Relaxed structures from a DFT study of IrF4 adsorbed on Ir(211)

They can include metastable forms and reference structures, such as a clean host or a free molecule. Learned potentials proposed many of the starting structures, and made any amorphous part.

A slab (F4Ir73), relaxed in rev-vdW-DF2 with the first 36 atoms held:
77
Lattice="10.5678 0 0 -2.1136 10.3543 0 0 0 25" pbc="T T F"
Ir 9.511 0.863 6
Ir 7.397 2.589 6
Ir 5.284 4.314 6
Ir 3.17 6.04 6
Ir 1.057 7.766 6
Ir -1.057 9.492 6
Ir 3.523 0 6.788
Ir 1.409 1.726 6.788
Ir -0.705 3.451 6.788
Ir 7.75 5.177 6.788
Ir 5.636 6.903 6.788
Ir 3.523 8.629 6.788
Ir 5.988 0.863 7.575
Ir 3.875 2.589 7.575
Ir 1.761 4.314 7.575
Ir -0.352 6.04 7.575
Ir 8.102 7.766 7.575
Ir 5.988 9.492 7.575
Ir 0 0 8.363
Ir 8.454 1.726 8.363
Ir 6.341 3.451 8.363
Ir 4.227 5.177 8.363
Ir 2.114 6.903 8.363
Ir 0 8.629 8.363
Ir 2.466 0.863 9.151
Ir 0.352 2.589 9.151
Ir 8.806 4.314 9.151
Ir 6.693 6.04 9.151
Ir 4.579 7.766 9.151
Ir 2.466 9.492 9.151
Ir 7.045 0 9.938
Ir 4.932 1.726 9.938
Ir 2.818 3.451 9.938
Ir 0.705 5.177 9.938
Ir -1.409 6.903 9.938
Ir 7.045 8.629 9.938
Ir 9.491 0.844 10.721
Ir 7.377 2.564 10.711
Ir 5.26 4.303 10.706
Ir 3.154 6.028 10.705
Ir 1.048 7.757 10.708
Ir -1.068 9.475 10.717
Ir 7.73 5.148 11.449
Ir 3.508 8.609 11.447
Ir 1.397 1.702 11.458
Ir 9.842 3.424 11.457
Ir 5.622 6.874 11.478
Ir 1.39 10.326 11.461
Ir 5.975 0.858 12.287
Ir 3.896 2.575 12.284
Ir 1.775 4.32 12.255
Ir -0.356 6.033 12.255
Ir 8.093 7.757 12.261
Ir 5.985 9.506 12.262
Ir -0.003 0.008 13.131
Ir 6.324 3.448 13.08
Ir 4.217 5.181 13.105
Ir 2.114 6.915 13.141
Ir -0.001 8.633 13.136
Ir 8.448 1.753 13.159
Ir 2.46 0.858 13.776
Ir 0.354 2.567 13.78
Ir 8.816 4.309 13.808
Ir 6.691 6.02 13.794
Ir 4.563 7.769 13.777
Ir 2.467 9.476 13.778
Ir 2.729 3.424 14.499
Ir 0.663 5.109 14.5
Ir 9.12 6.853 14.502
Ir 7.01 8.554 14.499
Ir 4.926 1.736 14.572
Ir 4.924 10.23 14.551
Ir 7.259 2.971 15.502
F 6.492 4.854 15.672
F 7.841 1.094 16.072
F 4.598 1.511 16.47
F 7.315 3.177 17.381

A slab (F4Ir73), relaxed in rev-vdW-DF2 with the first 36 atoms held:
77
Lattice="10.5678 0 0 -2.1136 10.3543 0 0 0 25" pbc="T T F"
Ir 9.511 0.863 6
Ir 7.397 2.589 6
Ir 5.284 4.314 6
Ir 3.17 6.04 6
Ir 1.057 7.766 6
Ir -1.057 9.492 6
Ir 3.523 0 6.788
Ir 1.409 1.726 6.788
Ir -0.705 3.451 6.788
Ir 7.75 5.177 6.788
Ir 5.636 6.903 6.788
Ir 3.523 8.629 6.788
Ir 5.988 0.863 7.575
Ir 3.875 2.589 7.575
Ir 1.761 4.314 7.575
Ir -0.352 6.04 7.575
Ir 8.102 7.766 7.575
Ir 5.988 9.492 7.575
Ir 0 0 8.363
Ir 8.454 1.726 8.363
Ir 6.341 3.451 8.363
Ir 4.227 5.177 8.363
Ir 2.114 6.903 8.363
Ir 0 8.629 8.363
Ir 2.466 0.863 9.151
Ir 0.352 2.589 9.151
Ir 8.806 4.314 9.151
Ir 6.693 6.04 9.151
Ir 4.579 7.766 9.151
Ir 2.466 9.492 9.151
Ir 7.045 0 9.938
Ir 4.932 1.726 9.938
Ir 2.818 3.451 9.938
Ir 0.705 5.177 9.938
Ir -1.409 6.903 9.938
Ir 7.045 8.629 9.938
Ir 9.499 0.852 10.707
Ir 7.383 2.573 10.714
Ir 5.268 4.29 10.718
Ir 3.159 6.015 10.704
Ir 1.033 7.742 10.722
Ir -1.064 9.467 10.739
Ir 9.842 3.432 11.449
Ir 5.619 6.875 11.446
Ir 1.392 1.7 11.464
Ir 7.724 5.147 11.453
Ir 3.492 8.605 11.458
Ir 1.387 10.324 11.476
Ir 5.995 9.497 12.24
Ir 5.986 0.869 12.254
Ir 3.859 2.583 12.264
Ir 1.743 4.339 12.273
Ir -0.369 6.049 12.289
Ir 8.098 7.762 12.253
Ir 10.557 0.013 13.114
Ir 8.46 1.733 13.139
Ir 6.35 3.458 13.132
Ir 4.22 5.175 13.13
Ir 2.136 6.891 13.082
Ir 0.033 8.633 13.199
Ir 2.44 0.869 13.815
Ir 0.34 2.601 13.778
Ir 8.799 4.297 13.773
Ir 6.66 6.035 13.77
Ir 4.579 7.745 13.762
Ir 2.511 9.507 13.789
Ir 4.895 1.7 14.5
Ir 2.775 3.395 14.505
Ir 9.068 6.834 14.508
Ir 6.949 8.601 14.483
Ir 4.912 10.305 14.491
Ir 0.693 5.111 14.554
F 2.055 8.853 15.824
Ir 0.188 8.224 15.938
F -0.335 10.13 15.888
F 0.916 6.335 16.294
F 8.943 7.601 16.572

A slab (F4Ir73), relaxed in rev-vdW-DF2 with the first 36 atoms held:
77
Lattice="10.5678 0 0 -2.1136 10.3543 0 0 0 25" pbc="T T F"
Ir 9.511 0.863 6
Ir 7.397 2.589 6
Ir 5.284 4.314 6
Ir 3.17 6.04 6
Ir 1.057 7.766 6
Ir -1.057 9.492 6
Ir 3.523 0 6.788
Ir 1.409 1.726 6.788
Ir -0.705 3.451 6.788
Ir 7.75 5.177 6.788
Ir 5.636 6.903 6.788
Ir 3.523 8.629 6.788
Ir 5.988 0.863 7.575
Ir 3.875 2.589 7.575
Ir 1.761 4.314 7.575
Ir -0.352 6.04 7.575
Ir 8.102 7.766 7.575
Ir 5.988 9.492 7.575
Ir 0 0 8.363
Ir 8.454 1.726 8.363
Ir 6.341 3.451 8.363
Ir 4.227 5.177 8.363
Ir 2.114 6.903 8.363
Ir 0 8.629 8.363
Ir 2.466 0.863 9.151
Ir 0.352 2.589 9.151
Ir 8.806 4.314 9.151
Ir 6.693 6.04 9.151
Ir 4.579 7.766 9.151
Ir 2.466 9.492 9.151
Ir 7.045 0 9.938
Ir 4.932 1.726 9.938
Ir 2.818 3.451 9.938
Ir 0.705 5.177 9.938
Ir -1.409 6.903 9.938
Ir 7.045 8.629 9.938
Ir 9.501 0.841 10.725
Ir 7.377 2.574 10.706
Ir 5.265 4.294 10.718
Ir 3.155 6.017 10.718
Ir 1.047 7.742 10.706
Ir -1.076 9.477 10.725
Ir 7.726 5.153 11.445
Ir 5.611 6.872 11.449
Ir 3.503 8.601 11.445
Ir 1.387 1.699 11.476
Ir 9.845 3.424 11.465
Ir 1.386 10.331 11.465
Ir 8.106 7.761 12.243
Ir 5.983 9.494 12.243
Ir 6.012 0.854 12.277
Ir 3.873 2.576 12.265
Ir 1.75 4.31 12.265
Ir -0.365 6.061 12.277
Ir 8.44 1.748 13.088
Ir 6.344 3.45 13.137
Ir 4.235 5.187 13.133
Ir 2.112 6.906 13.137
Ir 0.025 8.619 13.088
Ir 0.013 0.016 13.194
Ir 2.495 0.854 13.807
Ir 0.337 2.616 13.807
Ir 8.793 4.34 13.778
Ir 6.69 6.003 13.766
Ir 4.544 7.755 13.766
Ir 2.493 9.484 13.778
Ir 6.943 8.504 14.445
Ir 4.895 1.683 14.507
Ir 2.791 3.418 14.502
Ir 0.67 5.132 14.506
Ir 9.139 6.861 14.544
Ir 4.895 10.326 14.544
F 1.827 0.067 15.826
F -0.299 1.804 15.826
Ir 8.323 10.193 15.882
F 8.42 0.089 16.276
F -1.597 8.268 16.276

A slab (F4Ir73), relaxed in rev-vdW-DF2 with the first 36 atoms held:
77
Lattice="10.5678 0 0 -2.1136 10.3543 0 0 0 25" pbc="T T F"
Ir 9.511 0.863 6
Ir 7.397 2.589 6
Ir 5.284 4.314 6
Ir 3.17 6.04 6
Ir 1.057 7.766 6
Ir -1.057 9.492 6
Ir 3.523 0 6.788
Ir 1.409 1.726 6.788
Ir -0.705 3.451 6.788
Ir 7.75 5.177 6.788
Ir 5.636 6.903 6.788
Ir 3.523 8.629 6.788
Ir 5.988 0.863 7.575
Ir 3.875 2.589 7.575
Ir 1.761 4.314 7.575
Ir -0.352 6.04 7.575
Ir 8.102 7.766 7.575
Ir 5.988 9.492 7.575
Ir 0 0 8.363
Ir 8.454 1.726 8.363
Ir 6.341 3.451 8.363
Ir 4.227 5.177 8.363
Ir 2.114 6.903 8.363
Ir 0 8.629 8.363
Ir 2.466 0.863 9.151
Ir 0.352 2.589 9.151
Ir 8.806 4.314 9.151
Ir 6.693 6.04 9.151
Ir 4.579 7.766 9.151
Ir 2.466 9.492 9.151
Ir 7.045 0 9.938
Ir 4.932 1.726 9.938
Ir 2.818 3.451 9.938
Ir 0.705 5.177 9.938
Ir -1.409 6.903 9.938
Ir 7.045 8.629 9.938
Ir 9.501 0.845 10.712
Ir 7.384 2.568 10.718
Ir 5.269 4.295 10.721
Ir 3.154 6.023 10.712
Ir 1.045 7.746 10.714
Ir -1.071 9.476 10.713
Ir 9.85 3.429 11.446
Ir 7.732 5.155 11.446
Ir 1.402 1.695 11.474
Ir 5.615 6.875 11.453
Ir 3.489 8.617 11.481
Ir 1.384 10.325 11.479
Ir 5.993 9.501 12.248
Ir 5.979 0.874 12.276
Ir 3.893 2.594 12.288
Ir 1.789 4.309 12.279
Ir -0.344 6.043 12.253
Ir 8.111 7.769 12.251
Ir 0.011 0.003 13.14
Ir 8.462 1.732 13.145
Ir 6.348 3.451 13.134
Ir 4.232 5.175 13.146
Ir 2.122 6.892 13.133
Ir -0.009 8.616 13.114
Ir 2.45 0.854 13.796
Ir 0.313 2.586 13.761
Ir 8.789 4.302 13.768
Ir 6.689 6.027 13.771
Ir 4.586 7.736 13.774
Ir 2.481 9.436 13.809
Ir 4.918 1.693 14.524
Ir 2.717 3.447 14.546
Ir 0.627 5.129 14.498
Ir 9.105 6.831 14.501
Ir 6.999 8.557 14.496
Ir 4.945 10.263 14.488
F 1.858 9.325 15.995
Ir 3.201 0.798 16.306
F 1.502 0.009 16.63
F 5.039 1.619 16.634
F 2.523 2.698 16.565

A slab (F4Ir73), relaxed in rev-vdW-DF2 with the first 36 atoms held:
77
Lattice="10.5678 0 0 -2.1136 10.3543 0 0 0 25" pbc="T T F"
Ir 9.511 0.863 6
Ir 7.397 2.589 6
Ir 5.284 4.314 6
Ir 3.17 6.04 6
Ir 1.057 7.766 6
Ir -1.057 9.492 6
Ir 3.523 0 6.788
Ir 1.409 1.726 6.788
Ir -0.705 3.451 6.788
Ir 7.75 5.177 6.788
Ir 5.636 6.903 6.788
Ir 3.523 8.629 6.788
Ir 5.988 0.863 7.575
Ir 3.875 2.589 7.575
Ir 1.761 4.314 7.575
Ir -0.352 6.04 7.575
Ir 8.102 7.766 7.575
Ir 5.988 9.492 7.575
Ir 0 0 8.363
Ir 8.454 1.726 8.363
Ir 6.341 3.451 8.363
Ir 4.227 5.177 8.363
Ir 2.114 6.903 8.363
Ir 0 8.629 8.363
Ir 2.466 0.863 9.151
Ir 0.352 2.589 9.151
Ir 8.806 4.314 9.151
Ir 6.693 6.04 9.151
Ir 4.579 7.766 9.151
Ir 2.466 9.492 9.151
Ir 7.045 0 9.938
Ir 4.932 1.726 9.938
Ir 2.818 3.451 9.938
Ir 0.705 5.177 9.938
Ir -1.409 6.903 9.938
Ir 7.045 8.629 9.938
Ir 9.496 0.842 10.719
Ir 7.381 2.57 10.719
Ir 5.268 4.289 10.718
Ir 3.159 6.018 10.715
Ir 1.037 7.75 10.715
Ir -1.078 9.471 10.718
Ir 1.39 1.701 11.45
Ir 9.844 3.427 11.454
Ir 7.729 5.154 11.45
Ir 5.621 6.878 11.459
Ir 3.503 8.604 11.455
Ir 1.388 10.334 11.459
Ir 5.99 0.878 12.259
Ir 3.854 2.616 12.299
Ir 1.773 4.313 12.266
Ir -0.355 6.051 12.266
Ir 8.134 7.751 12.299
Ir 6.003 9.496 12.259
Ir 8.463 1.736 13.144
Ir 6.337 3.454 13.146
Ir 4.242 5.188 13.137
Ir 2.115 6.904 13.108
Ir 0.008 8.645 13.137
Ir -2.11 10.351 13.146
Ir 2.456 0.858 13.782
Ir 0.352 2.553 13.766
Ir 8.772 4.307 13.766
Ir 6.69 6.03 13.781
Ir 4.565 7.761 13.773
Ir 2.464 9.476 13.773
Ir 0.636 5.092 14.45
Ir 4.887 1.641 14.508
Ir 6.971 8.568 14.509
Ir 4.875 10.285 14.503
Ir 2.815 3.392 14.567
Ir 9.102 6.889 14.568
F 2.21 7.022 16.537
F 2.55 4.229 16.601
F -0.593 6.795 16.602
Ir 1.002 5.541 16.701
F -0.05 4.25 17.613
